Relaxed structures: Fm-3m PbTe(111) on Cmcm TlI(010)

4 cells of PbTe(111) on 3 of TlI(010), with [10-1] along [100]; the film is strained by −0.2% and −1.8% in the plane and +1.4% along its normal. The learned potential PET-MAD placed the film on the substrate, for up to three pairs of terminations. DFT then relaxed up to 6 Å on each side of the interface, with the rest of the substrate held and the rest of the film rigid, and the same atoms of each slab alone.

The interface (18 I, 24 Pb, 24 Te and 18 Tl atoms), relaxed in r2SCAN+rVV10:
84
Lattice="4.5926 0 0 0 15.6457 0 0 0 56" pbc="T T F"
Tl 2.294 3.899 7.444
Tl 2.294 9.115 7.444
Tl 2.294 14.33 7.444
I 4.587 1.3 7.802
I 4.587 6.515 7.802
I 4.587 11.73 7.802
I 2.303 3.916 10.754
I 2.303 9.131 10.754
I 2.303 14.346 10.754
Tl 0.001 1.306 11.117
Tl 0.001 6.522 11.117
Tl 0.001 11.737 11.117
Tl 0 3.911 13.855
Tl 0 9.127 13.855
Tl 0 14.342 13.855
I 2.296 1.304 14.254
I 2.296 6.519 14.254
I 2.296 11.734 14.254
I 0 3.911 17.177
I 0 9.127 17.177
I 0 14.342 17.177
Tl 2.296 1.304 17.575
Tl 2.296 6.519 17.575
Tl 2.296 11.734 17.575
Tl 2.299 4.037 20.233
Tl 2.3 8.986 20.308
Tl 2.3 14.357 20.306
I 0.002 1.317 20.672
I 0.002 6.52 20.721
I 0.003 11.725 20.734
I 2.297 4.16 23.528
I 2.299 8.904 23.639
I 2.3 14.361 23.675
Tl 0.004 1.317 23.891
Tl 0.005 11.772 23.895
Tl 0.003 6.595 25.109
Pb 2.304 2.771 26.526
Pb 2.304 10.767 26.487
Te 2.303 5.46 27.813
Te 0.008 9.232 27.805
Te 0.008 1.365 28.013
Te 2.304 13.368 28.005
Pb 0.007 4.149 29.676
Pb 0.008 12.043 29.683
Pb 2.304 0.204 30.004
Pb 2.304 8.072 29.981
Te 2.303 2.881 31.735
Te 0.007 6.736 31.695
Te 2.304 10.639 31.741
Te 0.008 14.532 31.778
Pb 0.007 1.556 33.619
Pb 2.304 5.467 33.619
Pb 0.007 9.379 33.619
Pb 2.304 13.29 33.619
Te 2.304 0.252 35.523
Te 0.007 4.163 35.523
Te 2.304 8.075 35.523
Te 0.007 11.986 35.523
Pb 2.304 2.859 37.427
Pb 0.007 6.771 37.427
Pb 2.304 10.682 37.427
Pb 0.007 14.594 37.427
Te 0.007 1.556 39.331
Te 2.304 5.467 39.331
Te 0.007 9.379 39.331
Te 2.304 13.29 39.331
Pb 2.304 0.252 41.235
Pb 0.007 4.163 41.235
Pb 2.304 8.075 41.235
Pb 0.007 11.986 41.235
Te 2.304 2.859 43.139
Te 0.007 6.771 43.139
Te 2.304 10.682 43.139
Te 0.007 14.594 43.139
Pb 0.01 1.543 44.886
Pb 0.01 9.366 44.886
Pb 2.308 5.419 45.228
Pb 2.308 13.242 45.228
Te 2.303 0.301 47.008
Te 0.009 4.191 46.993
Te 2.303 8.124 47.008
Te 0.009 12.014 46.993
Pb 0.004 6.74 48.489
Pb 0.004 14.563 48.489

The strained slab of Fm-3m PbTe(111) alone (24 Pb and 24 Te atoms), relaxed in r2SCAN+rVV10:
48
Lattice="4.5926 0 0 0 15.6457 0 0 0 35.84" pbc="T T F"
Pb 2.301 2.894 6.968
Pb 2.302 10.716 6.968
Te 0.004 1.442 8.357
Te 2.301 5.471 8.407
Te 0.005 9.265 8.357
Te 2.301 13.293 8.406
Pb 0.004 4.183 10.142
Pb 0.004 12.006 10.142
Pb 2.301 0.244 10.492
Pb 2.301 8.067 10.493
Te 2.3 2.841 12.235
Te 0.004 6.732 12.209
Te 2.3 10.664 12.235
Te 0.004 14.555 12.209
Pb 0.004 1.558 14.119
Pb 2.3 5.47 14.119
Pb 0.004 9.381 14.119
Pb 2.3 13.293 14.119
Te 2.3 0.255 16.023
Te 0.004 4.166 16.023
Te 2.3 8.077 16.023
Te 0.004 11.989 16.023
Pb 2.3 2.862 17.927
Pb 0.004 6.774 17.927
Pb 2.3 10.685 17.927
Pb 0.004 14.596 17.927
Te 0.004 1.558 19.831
Te 2.3 5.47 19.831
Te 0.004 9.381 19.831
Te 2.3 13.293 19.831
Pb 2.3 0.255 21.735
Pb 0.004 4.166 21.735
Pb 2.3 8.077 21.735
Pb 0.004 11.989 21.735
Te 2.3 2.862 23.64
Te 0.004 6.774 23.64
Te 2.3 10.685 23.64
Te 0.004 14.596 23.64
Pb 0.006 1.546 25.387
Pb 0.006 9.369 25.387
Pb 2.305 5.422 25.728
Pb 2.305 13.245 25.728
Te 2.299 0.304 27.508
Te 0.006 4.194 27.494
Te 2.299 8.127 27.508
Te 0.006 12.017 27.494
Pb 0 6.743 28.99
Pb 0 14.566 28.99
